Relaxed point defects in Cd2GeO4 (Pnma)

Each is one defect in a periodic cell, named by the atoms that it adds and removes. Nearby atoms may have rearranged, and its site needn't be the most stable one. Unless it was free, the lattice is the bulk crystal's, which may come from another functional.

One interstitial Ge atom (Cd32Ge17O64, charge +3, atomic moments summing to 0.6 μB), loosely relaxed in r2SCAN:
113
Lattice="0 -6.5961 -10.4409 0 6.5961 -10.4409 11.1793 -6.5961 0" pbc="T T T"
Cd 2.542 -1.833 -18.599
Cd 8.722 -4.841 -18.331
Cd 5.583 -3.297 -18.261
O 9.284 -6.782 -17.251
O 6.694 -4.876 -17.089
O 0.687 -1.49 -17.039
O 3.666 -3.02 -16.877
O 1.156 1.466 -16.826
O 5.97 -1.495 -16.699
O 3.291 -0.281 -16.485
Ge 1.522 -0.176 -16.112
Ge 4.376 -1.697 -15.938
Cd 3.112 -4.945 -15.726
Cd 0.009 -3.326 -15.573
Cd 8.06 -1.721 -15.612
Ge 6.696 -4.95 -15.337
Cd 9.718 -6.233 -15.239
O 7.543 -6.372 -14.626
O 5.075 -5.014 -14.572
O 10.015 -8.305 -14.468
O 7.445 -3.575 -14.478
O 1.493 0.025 -14.31
O 1.922 2.904 -14.251
O 1.885 -3.602 -14.208
O 4.43 -1.71 -14.199
O 10.564 -4.695 -14.06
Ge 1.147 -5.018 -13.379
Ge 1.033 1.599 -13.434
Cd 5.585 -6.624 -13.067
Cd 5.575 -3.334 -13.044
Cd 2.465 -1.806 -12.967
Cd 5.665 -0.094 -13.009
Cd 8.639 -4.829 -12.775
Ge 10.059 -8.296 -12.699
Ge 10.107 -1.642 -12.7
O 9.355 -6.823 -11.975
O 0.52 -1.706 -11.958
O 0.583 4.862 -11.985
O 9.306 -9.666 -11.855
O 6.682 1.624 -11.87
O 6.614 -4.968 -11.828
O 9.323 -2.989 -11.813
O 9.411 -0.242 -11.843
O 1.114 1.527 -11.705
O 6.172 -8.256 -11.596
O 3.758 -6.879 -11.601
O 1.158 -4.978 -11.619
O 3.75 -0.32 -11.625
O 3.775 3.514 -11.621
O 3.789 -3.109 -11.543
O 6.176 -1.706 -11.512
Ge 4.546 -8.277 -10.825
Ge 4.537 -1.681 -10.767
Cd 3.157 1.58 -10.551
Cd 3.22 -5 -10.486
Cd 0.009 3.231 -10.479
Cd 8.07 -8.237 -10.402
Cd 11.161 -6.648 -10.446
Cd 0.016 -3.346 -10.444
Cd 8.106 -1.597 -10.335
Ge 6.728 -4.916 -10.073
Ge 6.685 1.681 -10.12
O 5.05 1.675 -9.368
O 7.412 -10.096 -9.297
O 7.556 -6.316 -9.33
O 5.112 -4.985 -9.272
O 7.489 -3.518 -9.262
O 7.478 0.299 -9.307
O 10.115 -8.302 -9.244
O 10.286 -1.656 -9.187
O 4.607 -8.23 -9.055
O 1.852 2.956 -9.073
O 10.642 -4.984 -8.96
O 1.932 -3.591 -8.951
O 4.551 -1.634 -9.017
O 1.844 0.206 -9.027
O 10.711 -11.593 -8.915
O 1.936 -6.43 -8.926
Ge 1.169 -4.994 -8.221
Ge 1.093 1.59 -8.197
Cd 5.816 -6.648 -7.897
Cd 2.474 -1.616 -7.946
Cd 5.644 0.039 -7.88
Cd 8.778 -4.919 -7.768
Cd 5.626 -3.277 -7.84
Ge 10.091 -8.249 -7.491
Ge 10.154 -1.569 -7.457
O 9.369 -9.664 -6.651
O 9.309 -6.861 -6.685
O 0.561 -1.651 -6.745
O 6.713 -4.949 -6.612
O 9.492 -3.001 -6.648
O 3.744 -2.893 -6.468
O 6.154 -1.601 -6.359
O 3.791 -0.129 -6.429
O 1.056 1.679 -6.443
Ge 4.519 -1.516 -5.611
Cd 11.157 -6.576 -5.228
Cd 3.411 -4.55 -5.202
Cd 0.07 -3.213 -5.219
Cd 7.956 -1.94 -5.212
Ge 6.772 -5.101 -4.859
O 5.133 -5.093 -4.099
O 10.115 -8.238 -4.012
O 7.502 -6.483 -4.029
O 7.493 -3.695 -4.027
O 4.538 -1.706 -3.861
O 1.873 0.186 -3.784
O 10.674 -4.978 -3.655
Cd 2.5 -1.681 -2.669
Cd 5.642 -3.345 -2.623
Cd 8.761 -4.994 -2.488
Cd 0.104 -0.05 -0.031

O in place of one Cd atom (Cd31Ge16O65, charge -2), loosely relaxed in r2SCAN:
112
Lattice="0 -6.5961 -10.4409 0 6.5961 -10.4409 11.1793 -6.5961 0" pbc="T T T"
O 11.11 -5.953 -19.322
Cd 5.637 -3.265 -18.283
Cd 2.49 -1.689 -18.327
Cd 8.64 -4.976 -18.121
O 0.544 -1.614 -17.227
O 9.3 -6.862 -17.09
O 6.614 -4.959 -17.054
O 3.787 -3.064 -16.819
O 6.159 -1.626 -16.786
O 1.104 1.676 -16.846
O 3.759 -0.277 -16.692
Ge 4.554 -1.683 -15.975
Cd 3.131 -4.953 -15.756
Cd 0.009 -3.277 -15.693
Cd 0.011 0.013 -15.697
Cd 8.079 -1.651 -15.607
Ge 6.676 -4.966 -15.299
O 10.117 -8.22 -14.475
O 7.451 -6.368 -14.515
O 5.04 -4.982 -14.548
O 7.433 -3.557 -14.516
O 1.864 -3.52 -14.292
O 10.656 -4.943 -14.183
O 4.576 -1.703 -14.219
O 1.84 0.226 -14.188
O 1.896 3.026 -14.223
Ge 1.137 -4.924 -13.426
Ge 1.102 1.652 -13.402
Cd 5.626 -6.648 -13.069
Cd 2.455 -1.669 -13.124
Cd 5.692 -0.053 -13.05
Cd 8.756 -4.914 -12.993
Cd 5.6 -3.348 -13.014
Ge 10.072 -8.233 -12.72
Ge 10.085 -1.618 -12.709
O 9.052 -0.34 -12.091
O 0.553 4.925 -12.065
O 9.258 -9.617 -11.952
O 0.523 -1.672 -11.956
O 9.327 -6.827 -11.908
O 6.7 -4.989 -11.87
O 9.371 -3.072 -11.923
O 6.652 1.637 -11.843
O 1.196 -4.881 -11.7
O 6.148 -8.297 -11.569
O 3.79 -6.875 -11.644
O 3.714 -3.053 -11.621
O 3.76 -0.249 -11.628
O 1.072 1.654 -11.647
O 3.735 3.522 -11.627
O 6.126 -1.697 -11.512
Ge 4.507 -8.282 -10.817
Ge 4.475 -1.662 -10.807
Cd 3.116 -4.994 -10.564
Cd 11.127 -10.041 -10.528
Cd 11.175 -6.607 -10.458
Cd 3.124 1.633 -10.533
Cd 0.08 3.441 -10.46
Cd 8.054 -8.255 -10.375
Cd 8.108 -1.606 -10.413
Ge 6.721 -4.964 -10.109
Ge 6.671 1.63 -10.085
O 5.067 -4.871 -9.421
O 10.094 -11.523 -9.277
O 7.423 -10.153 -9.291
O 10.108 -8.268 -9.266
O 7.392 -6.387 -9.278
O 7.478 -3.568 -9.302
O 7.309 0.194 -9.254
O 5.018 1.688 -9.347
O 9.965 -1.861 -9.231
O 4.552 -8.285 -9.065
O 10.653 -4.958 -8.973
O 1.665 -3.573 -8.999
O 4.445 -1.665 -9.049
O 1.868 0.233 -9.008
O 1.886 3.038 -8.994
O 2.628 -6.194 -8.649
Ge 1.35 -5.101 -8.152
Ge 1.097 1.637 -8.214
Cd 5.372 -6.511 -7.865
Cd 5.636 -3.261 -7.886
Cd 2.411 -1.712 -7.934
Cd 5.494 0.015 -7.851
Cd 8.735 -4.906 -7.794
Ge 10.079 -8.243 -7.511
Ge 10.07 -1.627 -7.53
O 9.324 -9.634 -6.679
O 9.337 -6.822 -6.718
O 6.63 -4.942 -6.665
O 0.534 -1.622 -6.746
O 9.353 -3.039 -6.632
O 1.078 1.653 -6.457
O 3.739 -3.079 -6.423
O 3.704 -0.274 -6.398
O 6.116 -1.642 -6.34
Ge 4.473 -1.675 -5.6
Cd 3.135 -4.957 -5.257
Cd 11.158 -6.577 -5.225
Cd 0.031 -3.273 -5.23
Cd 8.059 -1.674 -5.182
Ge 6.678 -4.954 -4.908
O 10.119 -8.249 -4.056
O 7.443 -6.353 -4.124
O 5.057 -4.976 -4.114
O 7.432 -3.558 -4.088
O 4.499 -1.678 -3.843
O 1.879 0.278 -3.831
O 10.663 -4.92 -3.72
Cd 2.44 -1.616 -2.691
Cd 5.582 -3.334 -2.63
Cd 8.745 -4.965 -2.539

O in place of one Cd atom (Cd31Ge16O65, charge -4), loosely relaxed in r2SCAN:
112
Lattice="0 -6.5961 -10.4409 0 6.5961 -10.4409 11.1793 -6.5961 0" pbc="T T T"
Cd 5.636 -3.278 -18.341
Cd 2.472 -1.635 -18.333
Cd 8.73 -5.041 -18.223
O 0.562 -1.786 -17.166
O 9.406 -6.895 -17.092
O 9.241 -3.05 -17.068
O 6.676 -4.913 -17.036
O 3.796 -3.054 -16.823
O 6.187 -1.623 -16.773
O 3.789 -0.255 -16.805
O 1.236 1.553 -16.789
Ge 4.558 -1.653 -16.016
Cd 3.117 -4.904 -15.693
Cd 0.163 -0.101 -15.682
Cd 0.009 3.144 -15.748
Cd 8.125 -1.609 -15.569
Ge 6.702 -4.902 -15.296
O 10.136 -8.219 -14.492
O 7.452 -6.316 -14.491
O 5.062 -4.91 -14.542
O 7.464 -3.514 -14.474
O 1.795 -3.566 -14.253
O 4.563 -1.667 -14.256
O 10.726 -5.075 -14.175
O 1.953 0.193 -14.168
O 1.896 3.007 -14.19
Ge 1.073 -4.967 -13.365
Ge 1.165 1.595 -13.377
Cd 2.458 -1.733 -13.073
Cd 5.59 -6.562 -13.045
Cd 8.777 -5.008 -13.016
Cd 5.673 -3.266 -13.005
Cd 5.656 -0.029 -13.047
Ge 10.101 -1.843 -12.77
Ge 10.1 -8.217 -12.725
O 8.772 -0.779 -12.406
O 9.141 -9.547 -12.089
O 0.528 -1.709 -11.967
O 0.512 5.029 -12.033
O 9.385 -6.816 -11.87
O 6.709 -4.947 -11.853
O 9.634 -3.344 -11.92
O 6.454 1.647 -11.851
O 3.762 -6.79 -11.622
O 1.081 -4.82 -11.641
O 3.787 -3.083 -11.62
O 3.713 -0.295 -11.605
O 1.199 1.612 -11.619
O 3.697 3.616 -11.597
O 6.127 -8.196 -11.535
O 6.144 -1.652 -11.477
Ge 4.484 -8.195 -10.795
Ge 4.493 -1.666 -10.781
Cd 10.55 -10.465 -10.532
Cd 3.059 -4.97 -10.489
Cd 3.286 1.644 -10.506
Cd 8.065 -8.223 -10.39
Cd 8.177 -1.413 -10.357
Cd 0.102 -0.09 -10.437
Cd 0.203 3.447 -10.441
Ge 6.737 -4.884 -10.097
Ge 7.046 1.621 -10.133
O 5.095 -4.906 -9.366
O 5.192 1.731 -9.417
O 10.112 -8.304 -9.282
O 7.482 -6.302 -9.292
O 7.491 -3.476 -9.314
O 7.437 -10.036 -9.206
O 10.105 -1.739 -9.228
O 4.52 -8.181 -9.041
O 10.72 -4.957 -8.976
O 4.48 -1.64 -9.027
O 7.259 0.145 -9.033
O 1.932 0.216 -8.968
O 1.963 3.011 -8.96
O 1.92 -6.38 -8.917
O 2.191 -3.657 -8.849
O 10.741 -11.14 -8.484
Ge 1.15 1.618 -8.193
Ge 1.229 -4.962 -8.139
Cd 5.65 -3.207 -7.866
Cd 2.454 -1.713 -7.893
Cd 5.411 0.138 -7.855
Cd 5.597 -6.547 -7.843
Cd 8.785 -4.968 -7.824
Ge 10.075 -8.351 -7.526
Ge 10.107 -1.71 -7.501
O 0.538 -1.74 -6.767
O 9.397 -6.872 -6.736
O 6.675 -4.889 -6.67
O 9.319 -3.097 -6.658
O 1.082 1.603 -6.431
O 3.808 -3.033 -6.342
O 6.138 -1.552 -6.322
O 3.702 -0.229 -6.336
Ge 4.522 -1.614 -5.552
Cd 3.193 -4.938 -5.256
Cd 11.086 -3.392 -5.196
Cd 8.077 -1.599 -5.183
Cd 0.047 -0.093 -5.225
Ge 6.697 -4.873 -4.906
O 7.472 -6.28 -4.16
O 10.236 -8.411 -4.112
O 5.076 -4.953 -4.122
O 7.385 -3.447 -4.114
O 4.516 -1.621 -3.792
O 1.879 0.267 -3.769
O 10.608 -5.043 -3.682
Cd 2.417 -1.643 -2.662
Cd 5.614 -3.281 -2.585
Cd 8.694 -5.156 -2.418
O 8.798 -5.245 -0.191

O in place of one Cd atom (Cd31Ge16O65, charge -1, atomic moments summing to 0.9 μB), loosely relaxed in r2SCAN:
112
Lattice="0 -6.5961 -10.4409 0 6.5961 -10.4409 11.1793 -6.5961 0" pbc="T T T"
O 10.987 -5.793 -19.184
Cd 5.594 -3.286 -18.288
Cd 2.48 -1.696 -18.314
Cd 8.554 -5.011 -18.104
O 0.524 -1.606 -17.22
O 9.285 -6.866 -17.103
O 6.563 -4.964 -17.039
O 1.124 1.66 -16.859
O 3.769 -3.066 -16.811
O 6.154 -1.646 -16.793
O 3.755 -0.277 -16.745
Ge 4.543 -1.677 -15.989
Cd 11.176 -6.591 -15.687
Cd 3.127 -4.96 -15.742
Cd 0.015 -3.282 -15.678
Cd 8.075 -1.666 -15.621
Ge 6.65 -4.963 -15.285
O 10.092 -8.226 -14.487
O 7.446 -6.359 -14.514
O 5.025 -4.985 -14.52
O 7.423 -3.552 -14.525
O 1.855 -3.528 -14.266
O 10.654 -4.95 -14.188
O 4.574 -1.685 -14.233
O 1.842 0.239 -14.208
O 1.889 3.025 -14.227
Ge 1.127 -4.941 -13.418
Ge 1.1 1.653 -13.401
Cd 5.644 -6.668 -13.063
Cd 2.474 -1.65 -13.147
Cd 8.747 -4.896 -12.998
Cd 5.592 -3.338 -13.017
Cd 5.715 -0.061 -13.045
Ge 10.06 -8.208 -12.734
Ge 10.08 -1.6 -12.707
O 9.066 -0.321 -12.055
O 0.548 4.964 -12.059
O 0.53 -1.576 -12.004
O 9.329 -9.622 -11.926
O 9.291 -6.825 -11.914
O 6.689 -4.983 -11.869
O 9.377 -3.06 -11.917
O 6.667 1.638 -11.839
O 3.801 -6.896 -11.657
O 1.185 -4.891 -11.682
O 6.155 -8.318 -11.55
O 3.703 -3.043 -11.617
O 3.765 -0.245 -11.633
O 1.068 1.677 -11.648
O 3.733 3.512 -11.62
O 6.123 -1.7 -11.502
Ge 4.508 -8.296 -10.811
Ge 4.471 -1.655 -10.802
Cd 3.166 -5.01 -10.628
Cd 0.088 -3.305 -10.596
Cd 11.129 -6.544 -10.469
Cd 3.119 1.626 -10.534
Cd 0.091 3.48 -10.45
Cd 8.061 -8.27 -10.368
Cd 8.107 -1.627 -10.405
Ge 6.72 -4.964 -10.11
Ge 6.679 1.624 -10.085
O 10.15 -11.563 -9.379
O 5.067 -4.909 -9.404
O 5.028 1.665 -9.351
O 7.453 -10.18 -9.265
O 10.141 -8.289 -9.29
O 7.422 -6.381 -9.283
O 7.47 -3.569 -9.294
O 10 -1.766 -9.229
O 7.354 0.211 -9.233
O 4.539 -8.284 -9.057
O 10.639 -4.92 -8.961
O 1.673 -3.522 -9.004
O 4.443 -1.668 -9.044
O 1.842 0.248 -9.019
O 1.886 3.044 -8.989
O 2.503 -6.237 -8.778
Ge 1.087 1.652 -8.209
Ge 1.458 -5.024 -8.129
Cd 5.464 -6.554 -7.863
Cd 5.626 -3.281 -7.879
Cd 2.424 -1.641 -7.913
Cd 8.728 -4.946 -7.787
Cd 5.497 -0.005 -7.847
Ge 10.099 -8.289 -7.534
Ge 10.044 -1.664 -7.509
O 9.386 -9.731 -6.748
O 9.316 -6.899 -6.734
O 6.646 -4.947 -6.659
O 0.538 -1.642 -6.741
O 9.336 -3.064 -6.624
O 1.068 1.646 -6.451
O 3.726 -3.094 -6.424
O 3.7 -0.286 -6.387
O 6.104 -1.655 -6.341
Ge 4.464 -1.693 -5.594
Cd 11.149 -6.591 -5.229
Cd 3.161 -4.974 -5.226
Cd 0.039 -3.27 -5.211
Cd 8.03 -1.674 -5.169
Ge 6.694 -4.958 -4.903
O 10.097 -8.253 -4.055
O 7.463 -6.356 -4.126
O 5.075 -4.992 -4.109
O 7.435 -3.561 -4.071
O 4.502 -1.693 -3.839
O 1.874 0.27 -3.825
O 10.661 -4.937 -3.722
Cd 2.439 -1.626 -2.686
Cd 5.571 -3.347 -2.622
Cd 8.748 -4.959 -2.545

O in place of one Cd atom (Cd31Ge16O65, charge -3, atomic moments summing to 0.9 μB), loosely relaxed in r2SCAN:
112
Lattice="0 -6.5961 -10.4409 0 6.5961 -10.4409 11.1793 -6.5961 0" pbc="T T T"
Cd 5.602 -3.333 -18.327
Cd 2.469 -1.629 -18.338
Cd 8.735 -5.029 -18.214
O 0.557 -1.687 -17.167
O 9.343 -6.9 -17.072
O 6.701 -4.964 -17.056
O 3.78 -3.09 -16.829
O 6.169 -1.687 -16.785
O 3.789 -0.285 -16.782
O 1.192 1.656 -16.802
Ge 4.543 -1.698 -16.012
Cd 3.129 -4.958 -15.713
Cd 0.067 0.012 -15.7
Cd 0.003 -3.307 -15.645
Cd 8.097 -1.67 -15.598
Ge 6.725 -4.97 -15.308
O 5.077 -4.974 -14.571
O 10.163 -8.185 -14.471
O 7.476 -6.366 -14.485
O 7.464 -3.566 -14.487
O 4.55 -1.703 -14.254
O 10.708 -4.957 -14.152
O 1.853 -3.559 -14.247
O 1.885 0.203 -14.167
O 1.936 3.017 -14.192
Ge 1.095 -4.951 -13.384
Ge 1.158 1.633 -13.373
Cd 5.622 -6.612 -13.055
Cd 2.452 -1.711 -13.077
Cd 5.647 -0.069 -13.061
Cd 8.782 -4.911 -12.981
Cd 5.623 -3.337 -13.034
Ge 10.121 -8.16 -12.71
Ge 10.097 -1.663 -12.697
O 8.969 -0.436 -12.149
O 9.162 -9.478 -12.03
O 0.554 4.958 -12.03
O 9.455 -6.731 -11.873
O 6.709 -4.978 -11.852
O 9.438 -3.121 -11.871
O 0.535 -1.754 -11.917
O 6.467 1.617 -11.871
O 1.099 -4.888 -11.659
O 6.139 -8.252 -11.552
O 3.785 -6.823 -11.629
O 3.778 -3.108 -11.624
O 3.726 -0.314 -11.604
O 1.167 1.636 -11.615
O 3.71 3.576 -11.596
O 6.148 -1.706 -11.517
Ge 4.499 -8.232 -10.799
Ge 4.503 -1.7 -10.796
O 8.801 -11.585 -10.624
Cd 10.804 -10.277 -10.503
Cd 3.058 -4.978 -10.493
Cd 3.257 1.628 -10.504
Cd 8.067 -8.229 -10.388
Cd 8.138 -1.629 -10.375
Cd 0.123 -0.08 -10.416
Cd 0.148 3.433 -10.437
Ge 6.711 -4.953 -10.095
Ge 6.933 1.596 -10.14
O 5.072 -4.946 -9.362
O 5.172 1.662 -9.393
O 10.126 -8.313 -9.264
O 7.459 -6.361 -9.285
O 7.473 -3.561 -9.285
O 7.424 -10.084 -9.238
O 10.083 -1.747 -9.214
O 7.334 0.112 -9.167
O 4.538 -8.234 -9.045
O 10.712 -4.956 -8.969
O 1.937 -3.548 -8.987
O 4.502 -1.684 -9.04
O 1.939 0.245 -8.972
O 1.947 3.039 -8.968
O 2.114 -6.287 -8.83
O 10.703 -11.425 -8.634
Ge 1.203 -4.944 -8.152
Ge 1.15 1.646 -8.192
Cd 5.625 -3.279 -7.854
Cd 2.456 -1.701 -7.915
Cd 5.518 0.036 -7.867
Cd 5.575 -6.592 -7.836
Cd 8.778 -4.948 -7.814
Ge 10.089 -8.303 -7.507
Ge 10.093 -1.686 -7.489
O 9.358 -6.857 -6.73
O 6.678 -4.942 -6.662
O 0.547 -1.663 -6.742
O 9.309 -9.651 -6.638
O 9.351 -3.093 -6.633
O 3.781 -3.061 -6.38
O 3.74 -0.257 -6.38
O 1.087 1.631 -6.433
O 6.152 -1.633 -6.318
Ge 4.515 -1.653 -5.577
Cd 3.168 -4.972 -5.273
Cd 11.155 -6.606 -5.224
Cd 0.054 -3.316 -5.225
Cd 8.084 -1.668 -5.149
Ge 6.693 -4.953 -4.902
O 7.433 -6.373 -4.14
O 5.063 -4.971 -4.136
O 7.434 -3.555 -4.081
O 10.152 -8.293 -4.042
O 4.518 -1.651 -3.818
O 1.856 0.263 -3.799
O 10.629 -4.952 -3.701
Cd 2.444 -1.622 -2.668
Cd 5.562 -3.321 -2.61
Cd 8.686 -4.962 -2.515

O in place of one Cd atom (Cd31Ge16O65, charge +1, atomic moments summing to 0.9 μB), loosely relaxed in r2SCAN:
112
Lattice="0 -6.5961 -10.4409 0 6.5961 -10.4409 11.1793 -6.5961 0" pbc="T T T"
O 10.872 -6.714 -20.16
O 10.72 -5.556 -19.311
Cd 5.62 -3.298 -18.28
Cd 2.528 -1.663 -18.315
Cd 8.646 -4.95 -18.177
O 0.573 -1.565 -17.153
O 6.632 -4.963 -17.063
O 9.304 -6.763 -17.02
O 3.759 -3.057 -16.821
O 6.157 -1.65 -16.784
O 3.779 -0.251 -16.778
O 1.037 1.626 -16.84
Ge 4.533 -1.663 -16.002
Cd 3.118 -4.95 -15.73
Cd 0.015 -3.286 -15.656
Cd 11.166 -6.561 -15.555
Cd 8.069 -1.666 -15.618
Ge 6.683 -4.953 -15.304
O 5.044 -4.971 -14.561
O 10.069 -8.263 -14.477
O 7.454 -6.348 -14.498
O 7.447 -3.549 -14.508
O 1.846 -3.555 -14.242
O 4.528 -1.673 -14.247
O 1.855 0.262 -14.194
O 1.912 3.057 -14.223
O 10.664 -4.883 -14.095
Ge 1.104 -4.949 -13.376
Ge 1.144 1.687 -13.38
Cd 5.633 -6.632 -13.06
Cd 2.445 -1.656 -13.139
Cd 5.614 -0.029 -13.07
Cd 8.735 -4.913 -12.978
Cd 5.54 -3.335 -13.049
Ge 10.058 -8.251 -12.714
Ge 10.085 -1.591 -12.714
O 9.037 -0.333 -12.052
O 0.52 -1.643 -11.983
O 0.541 4.927 -12.038
O 9.314 -9.664 -11.903
O 9.306 -6.848 -11.905
O 6.696 -4.936 -11.876
O 6.659 1.629 -11.864
O 9.379 -3.007 -11.813
O 6.162 -8.301 -11.558
O 3.801 -6.873 -11.638
O 1.117 -4.938 -11.639
O 3.669 -3.069 -11.601
O 3.71 -0.253 -11.625
O 1.112 1.661 -11.627
O 3.736 3.527 -11.604
O 6.066 -1.682 -11.549
Ge 4.522 -8.276 -10.805
Ge 4.427 -1.665 -10.806
Cd 3.123 -5.01 -10.571
Cd 11.16 -9.989 -10.536
Cd 11.167 -6.585 -10.467
Cd 8.004 -1.631 -10.483
Cd 3.15 1.629 -10.508
Cd 0.131 3.408 -10.495
Cd 8.053 -8.244 -10.372
Ge 6.714 -4.914 -10.121
Ge 6.704 1.621 -10.111
O 5.073 -4.891 -9.391
O 5.069 1.65 -9.351
O 7.504 -10.196 -9.291
O 10.13 -8.297 -9.282
O 7.451 -6.32 -9.302
O 7.485 -3.499 -9.322
O 7.431 0.206 -9.283
O 10.105 -1.331 -9.201
O 4.58 -8.269 -9.05
O 10.634 -4.825 -9.012
O 4.441 -1.653 -9.046
O 1.812 0.277 -8.998
O 1.851 3.102 -8.994
O 1.544 -3.538 -8.947
O 2.349 -6.247 -8.801
Ge 1.073 1.694 -8.208
Ge 1.271 -5.075 -8.13
Cd 5.538 -6.559 -7.861
Cd 5.588 -3.278 -7.862
Cd 2.418 -1.653 -7.915
Cd 8.73 -4.958 -7.812
Cd 5.538 -0.003 -7.842
Ge 10.112 -8.265 -7.522
Ge 10.103 -1.528 -7.369
O 9.333 -2.99 -6.767
O 9.392 -9.7 -6.735
O 9.331 -6.862 -6.736
O 6.682 -4.926 -6.674
O 0.545 -1.617 -6.722
O 1.034 1.688 -6.452
O 3.711 -3.064 -6.419
O 3.704 -0.253 -6.393
O 6.102 -1.649 -6.338
Ge 4.455 -1.664 -5.59
Cd 3.135 -4.957 -5.276
Cd 11.158 -6.578 -5.231
Cd 0.046 -3.267 -5.211
Cd 7.997 -1.65 -5.144
Ge 6.69 -4.955 -4.916
O 7.443 -6.356 -4.118
O 5.064 -4.957 -4.142
O 7.457 -3.565 -4.087
O 10.094 -8.248 -4.041
O 4.51 -1.665 -3.835
O 1.854 0.261 -3.79
O 10.641 -4.945 -3.701
Cd 2.473 -1.61 -2.674
Cd 8.705 -4.958 -2.583
Cd 5.567 -3.326 -2.634

O in place of one Ge atom (Cd32Ge15O65, charge -2), loosely relaxed in r2SCAN:
112
Lattice="0 -6.5961 -10.4409 0 6.5961 -10.4409 11.1793 -6.5961 0" pbc="T T T"
Cd 5.561 -3.313 -18.259
Cd 2.43 -1.522 -18.343
Cd 8.839 -4.947 -18.249
O 0.546 -1.668 -17.194
O 9.273 -6.88 -17.116
O 6.726 -4.954 -17.075
O 3.747 -3.059 -16.821
O 6.136 -1.649 -16.757
O 3.742 -0.267 -16.845
O 0.98 1.643 -16.545
Ge 4.492 -1.653 -16.015
Cd 3.157 -4.954 -15.728
Cd 0.027 -3.282 -15.666
Cd 11.163 -6.555 -15.633
Cd 11.17 -3.343 -15.637
Cd 8.065 -1.641 -15.589
Ge 6.743 -4.956 -15.324
O 5.095 -4.953 -14.575
O 10.149 -8.216 -14.454
O 7.475 -6.36 -14.495
O 7.477 -3.551 -14.495
O 4.52 -1.657 -14.259
O 1.874 -3.55 -14.246
O 1.896 0.219 -14.055
O 1.902 3.07 -14.059
O 10.646 -4.946 -13.973
Ge 1.107 -4.95 -13.433
Ge 1.133 1.646 -13.327
Cd 5.629 -6.616 -13.073
Cd 5.631 -3.287 -13.076
Cd 2.439 -1.68 -13.079
Cd 5.558 0.015 -13.059
Cd 8.734 -4.95 -12.932
Ge 10.085 -8.242 -12.689
Ge 10.087 -1.659 -12.691
O 9.193 -9.591 -11.988
O 9.209 -0.303 -11.982
O 9.369 -6.833 -11.851
O 9.363 -3.062 -11.851
O 0.52 -1.749 -11.887
O 0.522 5.036 -11.889
O 6.677 -4.952 -11.848
O 6.63 1.643 -11.829
O 1.136 -4.952 -11.7
O 3.769 -3.032 -11.651
O 3.763 -6.876 -11.65
O 3.762 -0.246 -11.578
O 1.111 1.646 -11.554
O 3.767 3.529 -11.578
O 6.147 -8.237 -11.547
O 6.149 -1.664 -11.55
Ge 4.515 -8.254 -10.793
Ge 4.518 -1.652 -10.794
Cd 3.201 -4.955 -10.653
Cd 3.143 1.643 -10.477
Cd 11.128 -13.09 -10.355
Cd 8.078 -8.291 -10.378
Cd 8.076 -1.619 -10.38
Cd 0.038 -0.022 -10.422
Cd 0.042 3.32 -10.423
Cd 11.158 -9.992 -10.342
Ge 6.723 -4.955 -10.089
Ge 6.682 1.643 -10.066
O 9.903 -11.53 -9.631
O 5.077 -4.959 -9.367
O 7.311 -10.087 -9.269
O 7.469 -6.362 -9.282
O 7.464 -3.547 -9.281
O 7.323 0.185 -9.273
O 5.024 1.636 -9.316
O 10.111 -8.216 -9.224
O 10.108 -1.68 -9.225
O 1.92 -6.142 -9.133
O 1.952 -3.735 -9.145
O 4.472 -8.211 -9.038
O 4.481 -1.693 -9.039
O 10.674 -4.946 -8.909
O 1.884 0.225 -8.945
O 1.887 3.071 -8.946
O 1.679 -4.941 -8.305
Ge 1.135 1.649 -8.164
Cd 2.435 -1.772 -7.899
Cd 5.6 -6.604 -7.839
Cd 8.746 -4.947 -7.765
Cd 5.585 -3.315 -7.839
Cd 5.578 -0.009 -7.818
Ge 10.078 -8.242 -7.471
Ge 10.078 -1.653 -7.472
O 0.546 -1.631 -6.751
O 9.274 -9.612 -6.674
O 9.338 -6.829 -6.65
O 6.675 -4.954 -6.643
O 9.339 -3.066 -6.649
O 3.739 -3.041 -6.402
O 3.753 -0.25 -6.38
O 1.098 1.647 -6.408
O 6.138 -1.671 -6.315
Ge 4.495 -1.658 -5.572
Cd 3 -4.954 -5.35
Cd 0.018 -0.015 -5.224
Cd 8.066 -1.672 -5.145
Ge 6.658 -4.955 -4.883
O 5 -4.952 -4.178
O 7.408 -6.354 -4.067
O 7.41 -3.557 -4.067
O 10.147 -8.28 -4.014
O 4.522 -1.651 -3.817
O 1.869 0.243 -3.806
O 10.639 -4.947 -3.73
Cd 5.564 -3.323 -2.617
Cd 2.44 -1.627 -2.641
Cd 8.722 -4.949 -2.494
